Relaxed structures from a DFT study of these cases:
- MoCl5 adsorbed on a full inhibitor layer of butylphosphonic acid (bound by BuPO3H2 + OH* → PC4H10O3* + H2O; 5.6 per nm²) on Cu2O(100) with 5.6 bridging OH per nm² (a model of copper's native oxide)
- the reaction [C4H9O3P]H* + MoCl5 → [C4H9O3P]MoCl4* + HCl at a full inhibitor layer of butylphosphonic acid (bound by BuPO3H2 + OH* → PC4H10O3* + H2O; 5.6 per nm²) on Cu2O(100) with 5.6 bridging OH per nm² (a model of copper's native oxide)
- MoCl5 adsorbed on a full inhibitor layer of butylphosphonic acid (bound by BuPO3H2 + OH* → PC4H10O3* + H2O; 5.6 per nm²), less one molecule per cell, on Cu2O(100) with 5.6 bridging OH per nm² (a model of copper's native oxide)
- the reaction O-H* + MoCl5 → O-MoCl4* + HCl at a full inhibitor layer of butylphosphonic acid (bound by BuPO3H2 + OH* → PC4H10O3* + H2O; 5.6 per nm²), less one molecule per cell, on Cu2O(100) with 5.6 bridging OH per nm² (a model of copper's native oxide)
- the reaction [C4H9O3P]H* + MoCl5 → [C4H9O3P]MoCl4* + HCl at a full inhibitor layer of butylphosphonic acid (bound by BuPO3H2 + OH* → PC4H10O3* + H2O; 5.6 per nm²), less one molecule per cell, on Cu2O(100) with 5.6 bridging OH per nm² (a model of copper's native oxide)

They can include metastable forms and reference structures, such as a clean host or a free molecule. Learned potentials proposed many of the starting structures, and made any amorphous part.

A slab (C32Cl5Cu64H88MoO56P8, net moment 1 μB), relaxed in r2SCAN+rVV10 with the first 56 atoms held:
254
Lattice="11.9648 0 0 0 11.9648 0 0 0 35" pbc="T T F"
H 2.984 0.804 6.008
H 8.967 0.816 6.012
H 5.975 3.802 6.002
H 11.955 3.81 6.005
H 2.991 6.791 6.003
H 8.97 6.787 6
H 5.982 9.79 6.003
H 11.963 9.783 6.015
O 5.976 2.989 6.521
O 11.957 2.994 6.521
O 2.989 5.976 6.522
O 8.971 5.975 6.521
O 5.98 8.975 6.521
O 11.962 8.967 6.53
O 2.984 11.954 6.526
O 8.966 11.963 6.525
Cu 1.565 0.014 7.71
Cu 4.402 0.014 7.711
Cu 7.549 0.019 7.712
Cu 10.384 0.017 7.71
Cu 1.411 3.013 7.706
Cu 4.558 3.011 7.706
Cu 7.394 3.013 7.707
Cu 10.54 3.014 7.707
Cu 1.57 6.001 7.707
Cu 4.406 5.999 7.708
Cu 7.552 5.999 7.706
Cu 10.388 6.001 7.708
Cu 1.416 8.988 7.714
Cu 4.563 8.997 7.707
Cu 7.397 8.995 7.708
Cu 10.542 8.988 7.713
O 5.975 0.001 8.656
O 2.984 2.989 8.651
O 8.967 2.991 8.653
O 5.98 5.982 8.652
O 11.962 5.983 8.652
O 2.992 8.972 8.655
O 8.968 8.971 8.656
O 11.957 11.963 8.655
Cu 2.983 1.487 9.713
Cu 5.978 1.505 9.71
Cu 8.969 1.488 9.714
Cu 11.959 1.503 9.708
Cu 2.985 4.491 9.708
Cu 5.98 4.481 9.716
Cu 8.97 4.493 9.71
Cu 11.96 4.482 9.714
Cu 2.989 7.469 9.715
Cu 5.978 7.486 9.708
Cu 8.969 7.469 9.718
Cu 11.961 7.485 9.71
Cu 2.986 10.476 9.71
Cu 5.977 10.463 9.717
Cu 8.969 10.476 9.71
Cu 11.958 10.46 9.715
O 5.976 2.991 10.787
O 11.957 2.989 10.784
O 2.987 5.976 10.786
O 8.952 5.977 10.791
O 0.001 8.969 10.789
O 5.977 8.97 10.789
O 2.995 11.961 10.785
O 8.959 11.962 10.783
Cu 1.46 2.938 11.893
Cu 4.504 2.941 11.882
Cu 7.44 2.965 11.899
Cu 10.485 2.966 11.885
Cu 1.515 5.935 11.885
Cu 4.443 5.949 11.91
Cu 10.418 5.94 11.903
Cu 7.485 5.956 11.902
Cu 1.468 8.933 11.9
Cu 4.513 8.936 11.898
Cu 7.442 8.919 11.901
Cu 10.493 8.916 11.885
Cu 1.522 11.929 11.88
Cu 4.45 11.923 11.908
Cu 7.489 11.928 11.882
Cu 10.432 11.925 11.879
O 2.99 2.878 12.894
O 8.97 2.949 12.9
O 5.968 5.941 12.921
O 11.957 5.903 12.892
O 2.995 8.896 12.909
O 8.977 8.856 12.898
O 5.982 11.897 12.907
O 11.961 11.9 12.875
Cu 5.888 1.564 13.808
Cu 11.83 1.562 13.793
Cu 2.897 4.52 13.785
Cu 8.83 4.561 13.831
Cu 11.904 7.526 13.803
Cu 2.865 10.521 13.817
Cu 8.858 10.504 13.759
Cu 2.932 1.309 13.929
Cu 8.945 1.369 13.899
Cu 11.914 4.345 13.921
Cu 5.968 4.371 13.935
Cu 2.977 7.322 13.925
Cu 8.899 7.301 13.943
Cu 5.87 7.552 13.859
Cu 0.04 10.331 13.9
Cu 5.969 10.334 13.936
O 0.012 8.88 15.149
O 8.917 11.856 15.114
O 5.925 2.915 15.17
O 11.855 2.906 15.176
O 2.937 5.858 15.162
O 8.835 5.875 15.231
O 5.913 8.912 15.216
O 2.872 11.835 15.214
O 2.366 2.783 15.618
O 11.403 11.809 15.594
O 8.388 2.808 15.683
O 11.315 5.824 15.673
O 5.407 5.853 15.714
O 2.466 8.716 15.714
O 8.375 8.723 15.686
O 5.348 11.808 15.655
P 10.02 11.662 16.212
P 0.995 2.719 16.273
P 6.999 2.715 16.296
H 3.257 3.577 16.293
P 4.012 5.667 16.289
P 9.945 5.707 16.325
P 1.062 8.669 16.294
P 6.997 8.735 16.335
H 9.255 9.561 16.293
P 3.982 11.671 16.31
H 0.267 0.647 16.355
H 6.2 0.649 16.359
H 9.23 3.623 16.408
H 0.208 6.625 16.381
H 3.307 9.565 16.41
H 6.204 6.694 16.494
O 9.856 10.252 16.814
O 0.769 1.345 16.947
O 6.765 1.324 16.929
O 3.839 4.237 16.855
O 9.759 4.319 16.984
O 0.77 7.3 16.954
O 3.819 10.282 16.974
O 6.695 7.408 17.077
H 7.226 10.924 17.216
H 4.115 1.835 17.346
H 10.122 1.811 17.267
H 1.198 4.851 17.304
H 1.22 10.809 17.312
H 7.145 4.828 17.392
H 10.116 7.829 17.374
H 4.118 7.716 17.498
C 9.797 0.819 17.584
C 0.832 3.875 17.626
C 0.852 9.833 17.632
C 6.905 9.965 17.625
C 3.776 0.849 17.669
C 6.797 3.834 17.68
C 3.741 6.715 17.714
C 9.754 6.849 17.689
H 8.724 0.875 17.772
H 11.726 3.973 17.81
H 11.74 9.923 17.779
H 2.703 0.919 17.854
H 5.724 3.9 17.858
H 2.662 6.789 17.852
H 8.682 6.939 17.871
H 5.849 10.055 17.88
H 8.778 9.556 18.642
H 11.6 0.267 18.652
H 2.614 3.322 18.73
H 5.573 0.313 18.755
H 8.58 3.242 18.753
H 11.534 6.256 18.777
H 2.592 9.297 18.819
C 4.505 0.422 18.95
C 10.537 0.393 18.856
C 7.511 3.34 18.944
C 1.541 3.419 18.908
H 5.47 6.063 18.852
C 1.513 9.402 18.948
C 7.716 9.609 18.879
C 4.386 6.128 18.977
C 10.469 6.398 18.969
H 4.019 5.108 19.115
H 7.141 2.342 19.201
H 1.176 2.428 19.195
H 1.128 8.423 19.248
H 7.424 8.62 19.235
H 10.158 11.389 19.192
H 10.068 5.431 19.291
H 4.136 11.408 19.274
H 4.607 8.904 19.442
H 10.645 2.412 19.573
H 7.729 11.636 19.59
H 4.611 2.429 19.711
H 1.571 5.409 19.716
H 10.642 8.399 19.734
H 1.537 11.413 19.705
H 7.604 5.288 19.873
C 10.36 1.426 19.962
C 1.223 10.419 20.047
C 7.495 10.638 19.983
C 4.304 1.437 20.069
C 7.308 4.265 20.141
C 1.304 4.399 20.052
C 10.294 7.42 20.087
H 9.299 1.499 20.215
C 4.086 6.939 20.232
H 0.139 10.479 20.189
H 6.434 10.659 20.248
H 3.235 1.517 20.294
H 0.232 4.432 20.277
H 3.007 7.11 20.32
H 9.228 7.54 20.306
H 5.912 8.065 20.287
C 4.839 8.256 20.291
H 6.244 4.316 20.4
H 0.269 1.092 21.01
H 9.385 10.297 21.002
H 6.146 1.046 21.145
H 3.162 4.047 21.125
H 4.362 6.328 21.096
C 11.162 1.125 21.219
H 9.177 3.822 21.152
H 0.146 6.957 21.189
H 4.616 8.806 21.206
C 8.318 10.363 21.233
C 5.07 1.091 21.336
C 2.086 4.057 21.311
H 2.977 10.155 21.297
C 8.102 3.799 21.354
C 11.034 7.039 21.362
C 1.891 10.098 21.373
H 10.881 0.161 21.65
H 7.837 2.774 21.624
H 4.767 0.119 21.733
H 1.809 3.071 21.694
H 10.685 6.077 21.746
H 1.638 9.091 21.712
H 8.019 9.423 21.7
H 10.994 1.888 21.982
H 8.181 11.151 21.976
H 4.903 1.838 22.114
H 1.904 4.784 22.103
H 10.876 7.783 22.145
H 7.901 4.427 22.22
H 1.578 10.796 22.152
Cl 7.153 7.007 22.6
Cl 5.117 4.765 23.612
Cl 3.206 7.343 23.587
Mo 5.404 7.056 24.059
Cl 5.623 9.386 24.084
Cl 5.909 6.775 26.197

A slab (C32Cl5Cu64H88MoO56P8, net moment 1 μB), relaxed in r2SCAN+rVV10 with the first 56 atoms held:
254
Lattice="11.9648 0 0 0 11.9648 0 0 0 35" pbc="T T F"
H 2.984 0.804 6.008
H 8.967 0.816 6.012
H 5.975 3.802 6.002
H 11.955 3.81 6.005
H 2.991 6.791 6.003
H 8.97 6.787 6
H 5.982 9.79 6.003
H 11.963 9.783 6.015
O 5.976 2.989 6.521
O 11.957 2.994 6.521
O 2.989 5.976 6.522
O 8.971 5.975 6.521
O 5.98 8.975 6.521
O 11.962 8.967 6.53
O 2.984 11.954 6.526
O 8.966 11.963 6.525
Cu 1.565 0.014 7.71
Cu 4.402 0.014 7.711
Cu 7.549 0.019 7.712
Cu 10.384 0.017 7.71
Cu 1.411 3.013 7.706
Cu 4.558 3.011 7.706
Cu 7.394 3.013 7.707
Cu 10.54 3.014 7.707
Cu 1.57 6.001 7.707
Cu 4.406 5.999 7.708
Cu 7.552 5.999 7.706
Cu 10.388 6.001 7.708
Cu 1.416 8.988 7.714
Cu 4.563 8.997 7.707
Cu 7.397 8.995 7.708
Cu 10.542 8.988 7.713
O 5.975 0.001 8.656
O 2.984 2.989 8.651
O 8.967 2.991 8.653
O 5.98 5.982 8.652
O 11.962 5.983 8.652
O 2.992 8.972 8.655
O 8.968 8.971 8.656
O 11.957 11.963 8.655
Cu 2.983 1.487 9.713
Cu 5.978 1.505 9.71
Cu 8.969 1.488 9.714
Cu 11.959 1.503 9.708
Cu 2.985 4.491 9.708
Cu 5.98 4.481 9.716
Cu 8.97 4.493 9.71
Cu 11.96 4.482 9.714
Cu 2.989 7.469 9.715
Cu 5.978 7.486 9.708
Cu 8.969 7.469 9.718
Cu 11.961 7.485 9.71
Cu 2.986 10.476 9.71
Cu 5.977 10.463 9.717
Cu 8.969 10.476 9.71
Cu 11.958 10.46 9.715
O 5.975 2.99 10.788
O 11.956 2.989 10.786
O 2.98 5.976 10.786
O 8.97 5.978 10.789
O 5.975 8.97 10.787
O 11.954 8.97 10.789
O 2.976 11.962 10.787
O 8.97 11.962 10.788
Cu 1.452 2.95 11.903
Cu 4.503 2.949 11.886
Cu 7.439 2.948 11.902
Cu 10.488 2.947 11.889
Cu 1.511 5.939 11.888
Cu 4.444 5.94 11.9
Cu 7.498 5.939 11.887
Cu 10.431 5.94 11.906
Cu 1.452 8.93 11.904
Cu 4.504 8.928 11.886
Cu 7.436 8.933 11.905
Cu 10.485 8.932 11.892
Cu 1.509 11.922 11.892
Cu 4.443 11.92 11.898
Cu 7.498 11.919 11.886
Cu 10.428 11.924 11.91
O 2.986 2.914 12.9
O 8.971 2.907 12.901
O 5.978 5.905 12.895
O 11.962 5.903 12.906
O 2.986 8.89 12.898
O 8.968 8.898 12.905
O 5.977 11.875 12.893
O 11.96 11.887 12.91
Cu 5.869 1.54 13.798
Cu 11.847 1.552 13.816
Cu 2.87 4.542 13.807
Cu 8.864 4.539 13.806
Cu 5.869 7.532 13.806
Cu 11.847 7.534 13.811
Cu 2.877 10.52 13.804
Cu 8.861 10.525 13.816
Cu 2.964 1.345 13.922
Cu 8.946 1.338 13.927
Cu 5.954 4.335 13.915
Cu 11.935 4.332 13.928
Cu 2.955 7.323 13.922
Cu 8.951 7.329 13.925
Cu 5.955 10.31 13.922
Cu 11.93 10.318 13.931
O 5.903 2.885 15.167
O 11.879 2.891 15.194
O 2.898 5.881 15.185
O 8.902 5.882 15.181
O 5.903 8.868 15.186
O 11.877 8.874 15.191
O 2.915 11.863 15.176
O 8.888 11.863 15.195
O 2.387 2.798 15.673
O 8.377 2.799 15.66
O 5.374 5.795 15.658
O 11.377 5.794 15.67
O 2.387 8.786 15.667
O 8.377 8.783 15.676
O 5.39 11.765 15.663
O 11.36 11.774 15.685
P 1.006 2.704 16.303
P 6.992 2.704 16.281
P 3.994 5.696 16.29
P 9.992 5.695 16.292
P 1.006 8.691 16.298
P 6.992 8.681 16.297
P 4.006 11.676 16.287
P 9.976 11.679 16.309
H 0.243 0.629 16.391
H 6.238 0.627 16.373
H 3.236 3.618 16.376
H 9.229 3.619 16.37
H 0.255 6.614 16.384
H 6.229 6.607 16.371
H 3.238 9.603 16.376
H 9.221 9.602 16.392
O 6.771 1.324 16.943
O 3.779 4.311 16.946
O 9.773 4.308 16.941
O 6.775 7.292 16.944
O 3.779 10.295 16.947
O 0.786 1.322 16.961
O 0.789 7.309 16.958
O 9.756 10.295 16.967
H 4.173 1.84 17.32
H 10.135 1.841 17.346
H 1.173 4.832 17.343
H 7.147 4.838 17.293
H 4.16 7.821 17.333
H 10.147 7.82 17.339
H 1.174 10.819 17.333
H 7.147 10.802 17.353
C 3.818 0.86 17.642
C 6.8 3.859 17.628
C 9.782 0.86 17.668
C 0.822 3.85 17.664
C 3.806 6.839 17.652
C 9.798 6.836 17.656
C 0.82 9.839 17.656
C 6.793 9.817 17.663
H 2.747 0.944 17.829
H 5.73 3.94 17.821
H 2.734 6.923 17.837
H 8.726 6.913 17.841
H 5.72 9.897 17.842
H 11.713 9.923 17.844
H 8.711 0.942 17.852
H 11.716 3.932 17.855
H 5.607 0.287 18.728
H 2.614 3.271 18.739
H 8.596 3.28 18.695
H 5.593 6.265 18.738
H 11.59 6.285 18.746
H 2.608 9.255 18.736
H 11.569 0.283 18.752
H 8.575 9.247 18.759
C 4.541 0.416 18.919
C 10.504 0.42 18.948
C 1.55 3.403 18.939
C 7.537 3.436 18.903
C 4.527 6.391 18.929
C 10.521 6.389 18.933
C 1.545 9.397 18.934
C 7.505 9.362 18.942
H 4.14 5.417 19.246
H 10.15 5.406 19.237
H 7.125 8.38 19.242
H 4.153 11.409 19.241
H 1.162 2.432 19.26
H 7.137 2.482 19.261
H 1.149 8.431 19.263
H 10.111 11.417 19.277
H 7.67 5.472 19.578
H 4.664 2.423 19.678
H 10.641 2.433 19.689
H 1.689 5.407 19.704
H 4.665 8.391 19.705
H 10.599 8.387 19.725
H 1.699 11.407 19.678
H 7.617 11.352 19.752
C 4.352 1.433 20.038
C 7.398 4.492 19.993
C 1.378 10.424 20.048
C 10.331 1.447 20.062
C 1.376 4.418 20.063
C 4.338 7.403 20.054
C 10.307 7.385 20.068
C 7.295 10.355 20.08
H 3.284 1.52 20.265
H 9.268 1.54 20.308
H 0.312 4.508 20.305
H 6.346 4.57 20.288
H 9.238 7.445 20.298
H 3.27 7.499 20.276
H 6.224 10.44 20.29
H 0.315 10.526 20.287
H 9.312 4.16 20.962
H 0.225 1.054 21.113
H 6.196 1.06 21.128
H 3.232 4.007 21.121
H 0.193 7.013 21.141
H 6.168 6.968 21.143
H 3.228 10.005 21.106
C 8.249 4.197 21.215
H 9.117 9.952 21.189
C 5.116 1.083 21.304
C 11.117 1.107 21.319
C 2.158 4.059 21.32
C 5.092 7.03 21.323
C 11.081 7.031 21.33
C 2.155 10.072 21.308
C 8.036 9.969 21.351
H 4.826 0.102 21.688
H 10.809 0.139 21.726
H 1.85 3.088 21.714
H 7.988 3.231 21.652
H 10.794 6.047 21.709
H 4.768 6.058 21.703
H 7.738 8.976 21.696
H 1.836 9.108 21.712
H 8.113 4.949 21.993
H 4.923 1.808 22.094
H 10.956 1.853 22.099
H 2.001 4.798 22.108
H 4.928 7.765 22.113
H 10.892 7.755 22.125
H 2.01 10.823 22.086
H 7.828 10.675 22.157
Cl 8.26 1.124 23.676
Cl 5.726 4.073 23.817
Cl 8.834 4.117 24.713
Cl 5.299 1.076 24.941
Mo 7.061 2.604 24.899
Cl 7.205 2.609 27.119

A slab (C32Cl5Cu64H88MoO56P8, net moment 2 μB), relaxed in r2SCAN+rVV10 with the first 56 atoms held:
254
Lattice="11.9648 0 0 0 11.9648 0 0 0 35" pbc="T T F"
H 2.984 0.804 6.008
H 8.967 0.816 6.012
H 5.975 3.802 6.002
H 11.955 3.81 6.005
H 2.991 6.791 6.003
H 8.97 6.787 6
H 5.982 9.79 6.003
H 11.963 9.783 6.015
O 5.976 2.989 6.521
O 11.957 2.994 6.521
O 2.989 5.976 6.522
O 8.971 5.975 6.521
O 5.98 8.975 6.521
O 11.962 8.967 6.53
O 2.984 11.954 6.526
O 8.966 11.963 6.525
Cu 1.565 0.014 7.71
Cu 4.402 0.014 7.711
Cu 7.549 0.019 7.712
Cu 10.384 0.017 7.71
Cu 1.411 3.013 7.706
Cu 4.558 3.011 7.706
Cu 7.394 3.013 7.707
Cu 10.54 3.014 7.707
Cu 1.57 6.001 7.707
Cu 4.406 5.999 7.708
Cu 7.552 5.999 7.706
Cu 10.388 6.001 7.708
Cu 1.416 8.988 7.714
Cu 4.563 8.997 7.707
Cu 7.397 8.995 7.708
Cu 10.542 8.988 7.713
O 5.975 0.001 8.656
O 2.984 2.989 8.651
O 8.967 2.991 8.653
O 5.98 5.982 8.652
O 11.962 5.983 8.652
O 2.992 8.972 8.655
O 8.968 8.971 8.656
O 11.957 11.963 8.655
Cu 2.983 1.487 9.713
Cu 5.978 1.505 9.71
Cu 8.969 1.488 9.714
Cu 11.959 1.503 9.708
Cu 2.985 4.491 9.708
Cu 5.98 4.481 9.716
Cu 8.97 4.493 9.71
Cu 11.96 4.482 9.714
Cu 2.989 7.469 9.715
Cu 5.978 7.486 9.708
Cu 8.969 7.469 9.718
Cu 11.961 7.485 9.71
Cu 2.986 10.476 9.71
Cu 5.977 10.463 9.717
Cu 8.969 10.476 9.71
Cu 11.958 10.46 9.715
O 5.973 2.991 10.788
O 11.958 2.99 10.785
O 2.989 5.976 10.786
O 8.947 5.977 10.791
O 0 8.97 10.789
O 5.974 8.971 10.789
O 2.997 11.961 10.786
O 8.955 11.962 10.783
Cu 1.458 2.954 11.897
Cu 4.501 2.959 11.883
Cu 7.436 2.982 11.901
Cu 10.484 2.988 11.883
Cu 1.516 5.953 11.883
Cu 4.441 5.966 11.915
Cu 7.481 5.977 11.904
Cu 10.414 5.955 11.903
Cu 7.437 8.935 11.905
Cu 10.49 8.934 11.883
Cu 1.466 8.951 11.903
Cu 4.511 8.957 11.899
Cu 1.522 11.948 11.879
Cu 4.449 11.939 11.914
Cu 7.485 11.948 11.882
Cu 10.43 11.942 11.878
O 2.989 2.908 12.898
O 8.968 2.988 12.898
O 11.956 5.934 12.888
O 5.966 5.976 12.926
O 2.994 8.934 12.911
O 8.975 8.887 12.897
O 5.981 11.929 12.912
O 11.96 11.935 12.871
Cu 5.873 1.597 13.811
Cu 11.824 1.595 13.793
Cu 2.893 4.551 13.788
Cu 8.814 4.599 13.831
Cu 11.897 7.557 13.799
Cu 8.854 10.535 13.758
Cu 2.858 10.557 13.824
Cu 2.94 1.341 13.935
Cu 8.954 1.411 13.897
Cu 5.968 4.406 13.94
Cu 11.925 4.378 13.92
Cu 8.898 7.334 13.943
Cu 2.987 7.361 13.928
Cu 5.862 7.588 13.866
Cu 0.044 10.367 13.898
Cu 5.973 10.367 13.942
O 0.011 8.912 15.143
O 8.925 11.894 15.104
O 5.917 2.947 15.173
O 11.861 2.94 15.175
O 2.945 5.894 15.16
O 8.828 5.911 15.233
O 5.911 8.947 15.224
O 2.87 11.869 15.223
O 2.371 2.82 15.621
O 11.411 11.842 15.591
O 8.382 2.845 15.681
O 5.413 5.887 15.721
O 11.31 5.854 15.665
O 2.466 8.754 15.713
O 8.374 8.759 15.688
O 5.345 11.835 15.663
P 10.026 11.698 16.204
P 6.994 2.746 16.296
P 0.999 2.753 16.274
H 3.259 3.614 16.297
P 4.015 5.704 16.291
P 9.942 5.739 16.323
P 1.059 8.698 16.289
P 6.998 8.77 16.341
H 9.253 9.596 16.287
P 3.979 11.703 16.32
H 0.275 0.68 16.352
H 6.197 0.676 16.358
H 9.224 3.656 16.405
H 0.205 6.651 16.368
H 3.302 9.599 16.419
H 6.209 6.728 16.501
O 9.858 10.289 16.804
O 0.775 1.379 16.946
O 6.766 1.352 16.925
O 3.839 4.276 16.86
O 0.774 7.324 16.939
O 9.755 4.352 16.982
O 3.812 10.316 16.986
O 6.698 7.443 17.084
H 7.224 10.961 17.219
H 10.126 1.849 17.258
H 1.192 4.886 17.305
H 1.216 10.83 17.326
H 4.117 1.869 17.354
H 7.138 4.856 17.399
H 10.123 7.861 17.373
H 4.121 7.755 17.495
C 9.804 0.856 17.576
C 0.831 3.908 17.627
C 0.841 9.852 17.634
C 6.909 10.001 17.631
C 3.778 0.883 17.678
C 6.792 3.86 17.683
C 3.743 6.756 17.713
C 9.758 6.881 17.687
H 8.731 0.91 17.766
H 11.725 4 17.811
H 2.663 6.831 17.847
H 11.729 9.945 17.772
H 2.705 0.954 17.865
H 5.72 3.924 17.865
H 8.686 6.975 17.87
H 5.854 10.087 17.893
H 11.609 0.304 18.64
H 8.791 9.606 18.637
H 2.616 3.361 18.729
H 5.575 0.346 18.763
C 10.547 0.431 18.847
H 8.579 3.267 18.752
H 11.535 6.29 18.781
H 2.565 9.284 18.831
C 7.51 3.364 18.945
C 1.544 3.457 18.909
H 5.466 6.1 18.857
C 7.73 9.652 18.881
C 4.507 0.455 18.958
C 4.382 6.172 18.98
C 10.468 6.427 18.968
C 1.488 9.407 18.952
H 4.01 5.155 19.124
H 7.141 2.365 19.201
H 1.18 2.466 19.2
H 1.084 8.432 19.245
H 7.448 8.662 19.241
H 10.168 11.428 19.184
H 10.07 5.457 19.283
H 4.139 11.441 19.283
H 4.578 8.962 19.429
H 10.653 2.453 19.559
H 7.731 11.682 19.586
H 4.624 2.46 19.725
H 1.57 5.449 19.71
H 1.578 11.406 19.735
H 10.647 8.42 19.755
H 7.607 5.31 19.876
C 10.374 1.466 19.952
C 7.51 10.682 19.984
C 4.306 1.47 20.078
C 7.309 4.288 20.144
C 1.307 4.44 20.05
C 10.283 7.441 20.092
C 1.206 10.423 20.054
H 9.314 1.536 20.212
C 4.087 6.993 20.23
H 5.909 8.125 20.233
H 0.122 10.532 20.159
H 3.236 1.558 20.295
H 0.236 4.471 20.279
H 3.008 7.161 20.324
H 9.213 7.569 20.291
C 4.837 8.312 20.27
H 6.451 10.693 20.26
H 6.244 4.341 20.401
H 0.292 1.135 20.985
H 9.413 10.36 20.984
H 3.169 4.095 21.121
H 4.371 6.389 21.096
H 6.136 1.057 21.167
C 11.187 1.171 21.204
H 9.176 3.839 21.154
H 0.105 6.941 21.226
H 4.64 8.861 21.192
C 8.348 10.418 21.226
C 2.093 4.105 21.309
C 5.06 1.113 21.35
C 8.101 3.819 21.356
C 10.991 7.04 21.378
H 2.897 10.025 21.358
C 1.808 10.054 21.399
H 10.907 0.21 21.643
H 7.833 2.794 21.625
H 4.743 0.143 21.742
H 1.817 3.121 21.699
H 10.618 6.082 21.748
H 1.465 9.07 21.727
H 8.061 9.478 21.699
H 11.027 1.939 21.963
H 8.212 11.207 21.968
H 4.895 1.86 22.129
H 1.912 4.837 22.098
H 7.902 4.447 22.222
H 10.829 7.781 22.163
H 1.526 10.775 22.169
Cl 7.179 7.055 22.539
Cl 5.15 4.835 23.615
Cl 3.245 7.415 23.599
Mo 5.454 7.13 24.028
Cl 5.676 9.46 24.008
Cl 6.006 6.881 26.156
